Relaxed surfaces of Cs2GeO3 (C2/m)

Miller indices refer to the conventional cell with roughly a = 12.2 Å, b = 6.4 Å, c = 8.6 Å, beta = 127.1°. A slab's termination, or an adsorbate's site, needn't be the most stable one. Unless it was free, the lattice is the bulk crystal's, which may come from another functional.

A (11-1) slab (8 Cs, 4 Ge and 12 O atoms), relaxed in r2SCAN:
24
Lattice="6.8951 0 0 0.6551 7.5818 0 0 0 25.5301" pbc="T T F"
Cs 1.958 4.589 8.268
Cs 6.097 0.6 9.015
O 4.155 2.83 9.002
O 5.053 5.639 9.113
Ge 5.191 3.938 9.8
O 6.808 3.428 10.105
O 2.529 6.667 10.266
Ge 4.171 6.282 10.606
Cs 2.266 1.988 11.276
O 4.377 4.593 11.342
O 5.133 7.433 11.449
Cs 0.591 5.683 12.325
Cs 5.587 2.138 13.205
O 1.046 0.388 14.081
O 1.801 3.227 14.189
Cs 3.912 5.832 14.254
Ge 2.008 1.539 14.924
O 3.65 1.153 15.264
O 6.266 4.393 15.425
Ge 0.988 3.883 15.73
O 1.125 2.181 16.417
O 2.023 4.991 16.528
Cs 6.976 7.22 16.515
Cs 4.221 3.231 17.262

A (010) slab (16 Cs, 8 Ge and 24 O atoms), relaxed in r2SCAN:
48
Lattice="8.572 0 0 1.2098 9.7446 0 0 0 28.5451" pbc="T T F"
O 0 0 8.332
Cs 5.527 1.618 9.464
Cs 2.404 4.247 9.494
Cs 7.378 5.497 9.494
Cs 4.254 8.127 9.464
Ge 0.664 1.168 9.564
O 2.389 1.226 9.625
O 7.393 8.518 9.625
Ge 9.117 8.577 9.564
O 8.422 2.689 9.652
O 1.36 7.055 9.652
O 0 0 10.867
O 4.891 4.872 11.279
O 5.037 2.205 12.569
O 2.498 3.73 12.574
Ge 4.217 3.716 12.57
Ge 5.565 6.029 12.57
O 7.284 6.015 12.574
O 4.745 7.54 12.569
Cs 2.425 0.595 12.729
Cs 8.04 3.032 12.7
Cs 1.742 6.712 12.7
Cs 7.357 9.15 12.729
O 4.891 4.872 13.844
O 0 0 14.701
Cs 5.423 1.84 15.845
Cs 2.466 4.277 15.816
Cs 7.316 5.467 15.816
Cs 4.359 7.905 15.845
O 2.393 1.142 15.971
Ge 0.674 1.156 15.975
O 8.426 2.667 15.976
O 1.356 7.077 15.976
O 7.389 8.602 15.971
Ge 9.108 8.588 15.975
O 0 0 17.266
O 4.891 4.872 17.678
O 5.041 2.183 18.893
O 2.502 3.646 18.92
O 7.28 6.098 18.92
O 4.74 7.562 18.893
Ge 4.227 3.705 18.981
Ge 5.555 6.04 18.981
Cs 2.487 0.625 19.051
Cs 7.936 3.254 19.081
Cs 1.846 6.49 19.081
Cs 7.295 9.12 19.051
O 4.891 4.872 20.213

A (110) slab (8 Cs, 4 Ge and 12 O atoms), relaxed in r2SCAN:
24
Lattice="6.8951 0 0 -2.3189 7.2482 0 0 0 26.4469" pbc="T T F"
Cs 4.953 3.785 8.416
O 4.943 1.043 9.217
O -1.637 6.867 9.499
Cs 1.477 5.619 9.627
O 0.421 2.61 9.843
Ge 6.52 1.081 9.893
O 4.099 4.739 11.142
Ge -1.823 6.164 11.195
Cs 2.874 1.883 11.454
O 6.443 0.418 11.644
O -0.313 6.099 12.021
Cs -0.644 3.212 12.907
Cs 2.246 5.914 13.54
O 1.915 3.026 14.426
O 4.373 1.46 14.803
Cs -1.272 7.243 14.992
Ge 3.425 2.962 15.252
O 4.398 4.387 15.305
Ge 4.296 0.796 16.554
O 1.182 6.516 16.604
Cs 0.125 3.506 16.82
O 3.239 2.259 16.948
O 5.873 0.834 17.23
Cs 3.544 5.341 18.031

A (001) slab (8 Cs, 4 Ge and 12 O atoms), relaxed in r2SCAN:
24
Lattice="6.4041 0 0 -3.202 6.1065 0 0 0 28.4348" pbc="T T F"
Cs 3.202 3.966 8.345
O 0 4.527 8.261
O 3.202 1.271 9.281
Cs 0 1.81 9.509
Ge 0 5.674 9.524
O -1.287 5.201 10.792
O 1.287 5.201 10.792
Ge 0 4.688 12.014
Cs 3.202 2.413 12.226
O 0 2.981 12.266
Cs 0 0.054 13.114
O 0 5.703 13.404
O 3.202 3.692 15.031
Cs 0 3.235 15.321
O 0 0.308 16.169
Cs 3.202 0.875 16.209
Ge 3.202 4.708 16.421
O -1.915 4.194 17.642
O 1.915 4.194 17.642
Cs 0 1.478 18.926
Ge 3.202 3.721 18.91
O 3.202 2.018 19.154
Cs 0 5.429 20.09
O 3.202 4.868 20.174
